Relaxed surfaces of InBiO4 (P2/c)

Miller indices refer to the conventional cell with roughly a = 5.0 Å, b = 5.9 Å, c = 5.4 Å, beta = 90.5°. A slab's termination, or an adsorbate's site, needn't be the most stable one. Unless it was free, the lattice is the bulk crystal's, which may come from another functional.

A (111) slab (6 Bi, 6 In and 24 O atoms), relaxed in r2SCAN with the first 14 atoms held:
36
Lattice="7.4244 0 0 3.4005 6.8874 0 0 0 24.1531" pbc="T T F"
O 6.647 4.309 10.295
O 4.178 2.579 10.792
O 1.234 2.334 11.194
O 6.369 0.201 11.332
Bi 1.006 0.407 11.845
In 2.706 3.84 11.839
O 6.468 6.743 11.897
In 4.718 1.173 12.314
Bi 6.418 4.606 12.308
O 4.357 5.157 12.257
O 8.48 4.812 12.822
O 6.19 2.679 12.96
O 3.246 2.434 13.361
O 0.778 0.704 13.858
O 3.64 5.735 7.428
O 4.696 4.933 7.861
O 2.344 1.89 8.299
O 4.477 0.118 8.665
O 6.59 1.7 8.685
Bi 4.306 2.481 8.699
In 6.173 5.988 9.033
Bi 9.91 6.517 9.16
In 8.224 2.858 9.258
O 9.571 4.515 9.77
O 4.497 6.753 9.862
O 6.328 5.158 14.288
O 5.277 0.499 14.385
In 6.626 2.156 14.895
Bi 8.337 5.384 14.995
In 4.651 5.914 15.12
Bi 3.122 2.536 15.454
O 8.259 3.314 15.469
O 2.945 4.899 15.49
O 5.082 3.129 15.85
O 2.726 0.083 16.292
O 7.186 6.17 16.726

A (111) slab with H added as an adsorbate (6 Bi, 1 H, 6 In and 24 O atoms, net moment 1 μB), relaxed in r2SCAN with the first 11 atoms held:
37
Lattice="7.4244 0 0 3.4005 6.8874 0 0 0 24.1531" pbc="T T F"
O 3.712 5.899 6.124
O 4.766 5.069 6.466
O 2.356 1.664 7.193
O 4.529 0.144 7.426
O 6.593 1.712 7.419
Bi 4.286 2.484 7.469
In 6.168 6.11 7.759
Bi 9.92 6.506 7.892
In 8.224 2.836 8.011
O 9.616 4.455 8.45
O 4.453 6.597 8.68
O 6.712 4.326 8.816
O 4.139 2.53 9.536
O 6.292 0.13 10.011
O 8.575 2.349 10.04
O 6.462 6.66 10.52
In 2.7 3.785 10.561
Bi 0.912 0.403 10.668
Bi 6.569 4.521 10.922
In 4.668 1.132 11.064
O 4.292 5.122 11.189
O 6.209 2.595 11.54
O 8.536 4.72 11.71
O 3.234 2.411 12.123
O 0.829 0.597 12.79
O 5.296 0.426 13.006
O 6.302 4.974 12.996
In 4.401 5.492 13.418
In 6.588 1.985 13.524
Bi 8.25 5.282 13.916
Bi 2.8 2.282 14.137
O 2.89 4.452 14.195
O 8.152 3.043 14.279
O 5.08 2.726 14.797
H 5.346 3.419 15.419
O 5.076 6.376 15.422
O 5.829 5.535 16.046

A (111) slab with H added as an adsorbate (6 Bi, 1 H, 6 In and 24 O atoms, net moment 1 μB), relaxed in r2SCAN with the first 11 atoms held:
37
Lattice="7.4244 0 0 3.4005 6.8874 0 0 0 24.1531" pbc="T T F"
O 3.712 5.899 6.124
O 4.766 5.069 6.466
O 2.356 1.664 7.193
O 4.529 0.144 7.426
O 6.593 1.712 7.419
Bi 4.286 2.484 7.469
In 6.168 6.11 7.759
Bi 9.92 6.506 7.892
In 8.224 2.836 8.011
O 9.616 4.455 8.45
O 4.453 6.597 8.68
O 6.6 4.224 8.674
O 4.202 2.491 9.549
O 6.271 0.089 9.968
O 8.552 2.418 9.986
O 6.577 6.513 10.274
In 2.743 3.698 10.522
Bi 0.935 0.447 10.713
Bi 6.497 4.411 10.795
In 4.662 0.999 11.005
O 4.36 4.818 11.389
O 6.232 2.485 11.618
O 8.563 4.646 11.575
O 3.052 2.117 12.111
O 6.444 5.4 12.846
O 5.31 0.292 13.054
In 6.523 1.892 13.633
In 4.621 5.012 13.599
Bi 8.353 5.154 13.605
O 0.675 0.226 14.145
O 8.101 3.082 14.138
Bi 2.876 2.227 14.167
O 2.792 4.465 14.321
O 4.931 3.018 14.376
H 0.758 0.216 15.108
O 6.122 5.75 15.701
O 7.393 5.875 15.675

A (111) slab with H added as an adsorbate (6 Bi, 1 H, 6 In and 24 O atoms, net moment 1 μB), relaxed in r2SCAN with the first 11 atoms held:
37
Lattice="7.4244 0 0 3.4005 6.8874 0 0 0 24.1531" pbc="T T F"
O 3.712 5.899 6.124
O 4.766 5.069 6.466
O 2.356 1.664 7.193
O 4.529 0.144 7.426
O 6.593 1.712 7.419
Bi 4.286 2.484 7.469
In 6.168 6.11 7.759
Bi 9.92 6.506 7.892
In 8.224 2.836 8.011
O 9.616 4.455 8.45
O 4.453 6.597 8.68
O 6.719 4.309 8.782
O 4.17 2.578 9.523
O 6.314 0.128 10.041
O 1.167 2.299 10.038
O 6.5 6.687 10.357
In 2.712 3.78 10.569
Bi 0.944 0.36 10.694
Bi 6.591 4.579 10.865
In 4.686 1.156 10.999
O 4.373 5.088 11.165
O 6.23 2.667 11.515
O 8.548 4.719 11.662
O 3.173 2.291 12.047
O 0.667 0.492 12.772
O 6.42 5.349 12.84
O 5.166 0.567 13.067
In 6.631 2.022 13.453
In 4.557 5.322 13.598
Bi 8.267 5.479 13.874
O 2.776 4.441 13.958
Bi 3.209 2.327 14.116
O 5.108 3.222 14.311
O 8.02 2.927 14.686
O 5.011 6.357 15.493
H 7.613 3.003 15.558
O 6.296 6.43 15.738

A (111) slab with H added as an adsorbate (6 Bi, 1 H, 6 In and 24 O atoms, net moment 1 μB), relaxed in r2SCAN with the first 11 atoms held:
37
Lattice="7.4244 0 0 3.4005 6.8874 0 0 0 24.1531" pbc="T T F"
O 3.712 5.899 6.124
O 4.766 5.069 6.466
O 2.356 1.664 7.193
O 4.529 0.144 7.426
O 6.593 1.712 7.419
Bi 4.286 2.484 7.469
In 6.168 6.11 7.759
Bi 9.92 6.506 7.892
In 8.224 2.836 8.011
O 9.616 4.455 8.45
O 4.453 6.597 8.68
O 6.721 4.308 8.772
O 4.161 2.536 9.535
O 6.325 0.151 10.036
O 8.565 2.323 10.049
O 6.496 6.691 10.38
In 2.732 3.784 10.543
Bi 0.956 0.367 10.671
Bi 6.645 4.559 10.873
In 4.684 1.144 11.058
O 4.375 5.099 11.17
O 6.177 2.686 11.567
O 8.596 4.747 11.643
O 3.183 2.36 12.09
O 0.796 0.524 12.768
O 6.444 5.311 12.842
O 5.247 0.507 13.059
In 6.655 1.966 13.469
In 4.544 5.369 13.479
Bi 8.27 5.36 13.945
Bi 2.806 2.327 14.108
O 2.867 4.478 14.085
O 8.173 3.041 14.26
O 5.183 3.201 14.487
H 5.479 3.483 15.361
O 5.157 6.355 15.399
O 6.258 5.841 15.89

A (111) slab (6 Bi, 6 In and 24 O atoms), relaxed in r2SCAN with the first 11 atoms held:
36
Lattice="7.4244 0 0 3.4005 6.8874 0 0 0 24.1531" pbc="T T F"
O 3.712 5.899 6.124
O 4.766 5.069 6.466
O 2.356 1.664 7.193
O 4.529 0.144 7.426
O 6.593 1.712 7.419
Bi 4.286 2.484 7.469
In 6.168 6.11 7.759
Bi 9.92 6.506 7.892
In 8.224 2.836 8.011
O 9.616 4.455 8.45
O 4.453 6.597 8.68
O 6.708 4.29 8.734
O 4.201 2.54 9.53
O 6.323 0.145 10.044
O 1.182 2.285 10.034
O 6.501 6.685 10.324
In 2.747 3.752 10.527
Bi 0.944 0.347 10.716
Bi 6.537 4.542 10.813
In 4.678 1.126 11.048
O 4.395 5.07 11.1
O 6.24 2.637 11.508
O 8.581 4.772 11.517
O 3.189 2.34 12.091
O 6.448 5.402 12.727
O 0.688 0.476 12.809
O 5.197 0.524 13.125
In 6.628 2.086 13.495
Bi 8.34 5.321 13.657
In 4.737 5.45 13.823
O 8.236 3.21 14.096
Bi 3.081 2.449 14.158
O 2.867 4.749 14.224
O 5.075 3.312 14.275
O 6.044 6.608 15.136
O 7.147 5.845 15.45
